Relaxed structures: Fm-3m LaTe(100) on P4/nmm PbClF(001)

4 cells of LaTe(100) on 5 of PbClF(001), with [01-1] along [120]; the film is strained by −0.1% and −0.1% in the plane and +0.3% along its normal. The learned potential PET-MAD placed the film on the substrate, for up to three pairs of terminations. DFT then relaxed up to 6 Å on each side of the interface, with the rest of the substrate held and the rest of the film rigid, and the same atoms of each slab alone.

The interface (30 Cl, 30 F, 16 La, 30 Pb and 16 Te atoms), relaxed in r2SCAN+rVV10:
122
Lattice="4.0876 8.1752 0 -8.1752 4.0876 0 0 0 46.08" pbc="T T F"
Cl -6.126 4.093 6.716
Cl -2.038 4.093 6.716
Cl -6.126 8.18 6.716
Cl -2.038 8.18 6.716
Cl 2.05 8.18 6.716
Pb -0.006 2.035 7.802
Pb -4.094 6.123 7.802
Pb -0.006 6.123 7.802
Pb -4.094 10.211 7.802
Pb -0.006 10.211 7.802
F 0.001 0.006 9.298
F -2.042 2.047 9.294
F -4.086 4.093 9.298
F 0.001 4.093 9.298
F -6.129 6.135 9.294
F -2.042 6.135 9.294
F 2.046 6.135 9.294
F -4.086 8.181 9.298
F 0.001 8.181 9.298
F -2.042 10.223 9.294
Pb -6.131 4.089 10.78
Pb -2.044 4.089 10.78
Pb 2.044 4.089 10.78
Pb -2.044 8.177 10.78
Pb 2.044 8.177 10.78
Cl -4.088 2.044 11.847
Cl 0 2.044 11.847
Cl -4.088 6.131 11.847
Cl 0 6.131 11.847
Cl -4.088 10.219 11.847
Cl -6.131 4.088 13.988
Cl -2.044 4.088 13.988
Cl 2.044 4.088 13.988
Cl -2.044 8.175 13.988
Cl 2.044 8.175 13.988
Pb -4.088 2.044 15.033
Pb 0 2.044 15.033
Pb -4.088 6.131 15.033
Pb 0 6.131 15.033
Pb -4.088 10.219 15.033
F 0 0 16.515
F -2.044 2.044 16.515
F -4.088 4.088 16.515
F 0 4.088 16.515
F -6.131 6.131 16.515
F -2.044 6.131 16.515
F 2.044 6.131 16.515
F -4.088 8.175 16.515
F 0 8.175 16.515
F -2.044 10.219 16.515
Pb -6.131 4.088 17.996
Pb -2.044 4.088 17.996
Pb 2.044 4.088 17.996
Pb -2.044 8.175 17.996
Pb 2.044 8.175 17.996
Cl -4.088 2.044 19.041
Cl 0 2.044 19.041
Cl -4.088 6.131 19.041
Cl 0 6.131 19.041
Cl -4.088 10.219 19.041
Cl -6.131 4.088 21.182
Cl -2.044 4.088 21.182
Cl 2.044 4.088 21.182
Cl -2.044 8.175 21.182
Cl 2.044 8.175 21.182
Pb 0.027 2.032 22.215
Pb -4.099 6.106 22.213
Pb 0.002 6.132 22.222
Pb -4.077 10.245 22.21
Pb -0.025 10.23 22.212
F -2.046 2.047 23.677
F 0.066 4.031 23.683
F -2.101 6.062 23.683
F 2.105 6.203 23.682
F -4.083 8.178 23.675
F -0.069 8.235 23.682
F 0.017 0.072 23.785
F -4.101 4.011 23.784
F -6.053 6.113 23.787
F -2.123 10.23 23.783
Pb -1.994 4.054 25.136
Pb -2.076 8.125 25.135
Pb -6.096 8.224 25.129
Pb 1.995 8.211 25.131
Pb -6.129 4.084 25.26
Cl 0.001 6.131 25.912
Cl 0.335 2.277 26.465
Cl -3.855 5.802 26.466
Cl -0.329 9.986 26.466
Cl -4.32 10.551 26.465
Te -2.04 2.045 29.235
Te -6.127 4.089 29.216
Te -4.083 8.176 29.237
Te 0.005 6.133 29.291
La 0.999 3.051 29.412
La -3.078 5.137 29.411
La 3.086 7.128 29.412
La -0.99 9.214 29.412
La -2.039 2.046 32.51
La -6.126 4.09 32.521
La 0.006 6.133 32.534
La -4.083 8.177 32.511
Te 1.029 3.067 32.583
Te -3.061 5.109 32.583
Te 3.071 7.157 32.584
Te -1.02 9.198 32.583
Te -2.04 2.041 35.694
Te -6.128 4.085 35.694
Te 0.003 6.129 35.694
Te -4.084 8.173 35.694
La 1.023 3.063 35.851
La -3.064 5.107 35.851
La 3.067 7.15 35.851
La -1.02 9.194 35.851
La -2.039 2.04 38.77
La -6.126 4.084 38.77
La 0.005 6.128 38.77
La -4.082 8.172 38.77
Te 1.028 3.062 39.185
Te -3.059 5.106 39.185
Te 3.072 7.149 39.185
Te -1.015 9.193 39.185

The strained slab of Fm-3m LaTe(100) alone (16 La and 16 Te atoms), relaxed in r2SCAN+rVV10:
32
Lattice="4.0876 8.1752 0 -8.1752 4.0876 0 0 0 24" pbc="T T F"
Te -2.024 2.052 6.955
Te -6.112 4.096 6.955
Te 0.02 6.14 6.955
Te -4.068 8.184 6.955
La 1.042 3.075 7.418
La -3.046 5.118 7.418
La 3.086 7.162 7.418
La -1.002 9.206 7.418
La -2.025 2.054 10.299
La -6.112 4.098 10.299
La 0.019 6.142 10.299
La -4.069 8.185 10.299
Te 1.041 3.076 10.501
Te -3.047 5.12 10.501
Te 3.085 7.163 10.501
Te -1.003 9.207 10.501
Te -2.024 2.057 13.541
Te -6.112 4.101 13.541
Te 0.02 6.145 13.541
Te -4.068 8.189 13.541
La 1.039 3.079 13.698
La -3.048 5.123 13.698
La 3.083 7.166 13.698
La -1.005 9.21 13.698
La -2.023 2.056 16.617
La -6.11 4.1 16.617
La 0.021 6.144 16.617
La -4.067 8.188 16.617
Te 1.044 3.078 17.032
Te -3.043 5.122 17.032
Te 3.088 7.165 17.032
Te -0.999 9.209 17.032
